Relaxed surfaces of FeSbO4 (P2/c)

Miller indices refer to the conventional cell with roughly a = 5.5 Å, b = 5.5 Å, c = 5.6 Å, beta = 119.5°. A slab's termination, or an adsorbate's site, needn't be the most stable one. Unless it was free, the lattice is the bulk crystal's, which may come from another functional.

A (110) slab (4 Fe, 16 O and 4 Sb atoms), relaxed in r2SCAN with the first 12 atoms held:
24
Lattice="5.6235 0 0 2.7148 7.2961 0 0 0 20.3092" pbc="T T F"
O 3.173 2.997 8.64
O 4.51 6.62 8.638
Fe 2.86 0.951 8.737
Sb 4.218 4.697 8.823
O 5.985 4.022 9.532
O 4.607 0.379 9.556
O 2.548 1.136 10.777
O 3.926 4.78 10.753
Sb 4.315 0.462 11.487
Fe 5.672 4.208 11.572
O 5.359 2.162 11.67
O 6.737 5.834 11.671
O 5.317 4.262 7.145
O 3.994 0.605 7.257
O 1.158 1.698 7.783
O 2.495 5.254 7.803
Fe 5.557 0.102 7.913
Sb 1.352 3.62 7.933
Sb 1.556 1.539 12.377
Fe 2.976 5.056 12.397
O 1.751 3.46 12.526
O 3.128 7.201 12.506
O 4.539 4.554 13.052
O 3.215 0.896 13.164

A (110) slab (4 Fe, 16 O and 4 Sb atoms), relaxed in r2SCAN with the first 12 atoms held:
24
Lattice="5.6235 0 0 2.7148 7.2961 0 0 0 20.3092" pbc="T T F"
O 5.317 4.262 5.895
O 3.994 0.605 6.007
O 1.158 1.698 6.533
O 2.495 5.254 6.553
Fe 5.557 0.102 6.663
Sb 1.352 3.62 6.683
O 3.173 2.997 7.39
O 4.51 6.62 7.388
Fe 2.86 0.951 7.487
Sb 4.218 4.697 7.573
O 4.607 0.379 8.306
O 5.985 4.022 8.282
O 2.508 1.192 9.449
O 3.828 4.794 9.463
Sb 4.279 0.469 10.264
O 5.344 2.197 10.385
Fe 5.528 4.284 10.542
O 6.743 5.836 10.505
Sb 1.515 1.585 11.05
Fe 2.883 5.072 11.106
O 3.108 7.245 11.242
O 1.671 3.488 11.347
O 3.159 0.938 11.872
O 4.399 4.623 11.919

A (110) slab with OH added as an adsorbate (4 Fe, 1 H, 17 O and 4 Sb atoms, net moment 1 μB), relaxed in r2SCAN with the first 12 atoms held:
26
Lattice="5.6235 0 0 2.7148 7.2961 0 0 0 20.3092" pbc="T T F"
O 5.317 4.262 5.895
O 3.994 0.605 6.007
O 1.158 1.698 6.533
O 2.495 5.254 6.553
Fe 5.557 0.102 6.663
Sb 1.352 3.62 6.683
O 3.173 2.997 7.39
O 4.51 6.62 7.388
Fe 2.86 0.951 7.487
Sb 4.218 4.697 7.573
O 4.607 0.379 8.306
O 5.985 4.022 8.282
O 3.894 4.743 9.458
O 2.542 1.171 9.559
Sb 4.339 0.481 10.253
O 5.478 2.151 10.445
Fe 5.619 4.177 10.416
O 6.793 5.786 10.439
Fe 2.864 5.121 11.036
O 3.169 7.07 11.058
O 1.806 3.558 11.167
Sb 1.61 1.537 11.314
O 4.298 4.623 11.789
O 3.365 0.895 11.919
O 0.984 1.663 13.127
H 5.641 1.651 13.159

A (110) slab (4 Fe, 16 O and 4 Sb atoms), relaxed in HSE06+D4 with the first 12 atoms held:
24
Lattice="5.6235 0 0 2.7148 7.2961 0 0 0 20.3092" pbc="T T F"
O 5.317 4.262 5.895
O 3.994 0.605 6.007
O 1.158 1.698 6.533
O 2.495 5.254 6.553
Fe 5.557 0.102 6.663
Sb 1.352 3.62 6.683
O 3.173 2.997 7.39
O 4.51 6.62 7.388
Fe 2.86 0.951 7.487
Sb 4.218 4.697 7.573
O 4.607 0.379 8.306
O 5.985 4.022 8.282
O 2.522 1.187 9.428
O 3.843 4.788 9.447
Sb 4.289 0.469 10.241
O 5.348 2.184 10.355
Fe 5.538 4.285 10.513
O 6.759 5.85 10.489
Sb 1.516 1.582 10.995
Fe 2.89 5.063 11.076
O 3.118 7.26 11.197
O 1.665 3.472 11.288
O 3.15 0.948 11.823
O 4.407 4.618 11.89

A (110) slab with OH added as an adsorbate (4 Fe, 1 H, 17 O and 4 Sb atoms, net moment 1 μB), relaxed in HSE06+D4 with the first 12 atoms held:
26
Lattice="5.6235 0 0 2.7148 7.2961 0 0 0 20.3092" pbc="T T F"
O 5.317 4.262 5.895
O 3.994 0.605 6.007
O 1.158 1.698 6.533
O 2.495 5.254 6.553
Fe 5.557 0.102 6.663
Sb 1.352 3.62 6.683
O 3.173 2.997 7.39
O 4.51 6.62 7.388
Fe 2.86 0.951 7.487
Sb 4.218 4.697 7.573
O 4.607 0.379 8.306
O 5.985 4.022 8.282
O 3.911 4.731 9.446
O 2.547 1.163 9.53
Sb 4.342 0.478 10.228
O 5.474 2.145 10.412
Fe 5.643 4.169 10.376
O 6.798 5.79 10.418
Fe 2.876 5.12 10.991
O 3.17 7.079 11
O 1.806 3.544 11.098
Sb 1.606 1.533 11.256
O 4.279 4.634 11.768
O 3.355 0.898 11.865
H 5.65 1.649 13.113
O 0.989 1.655 13.064
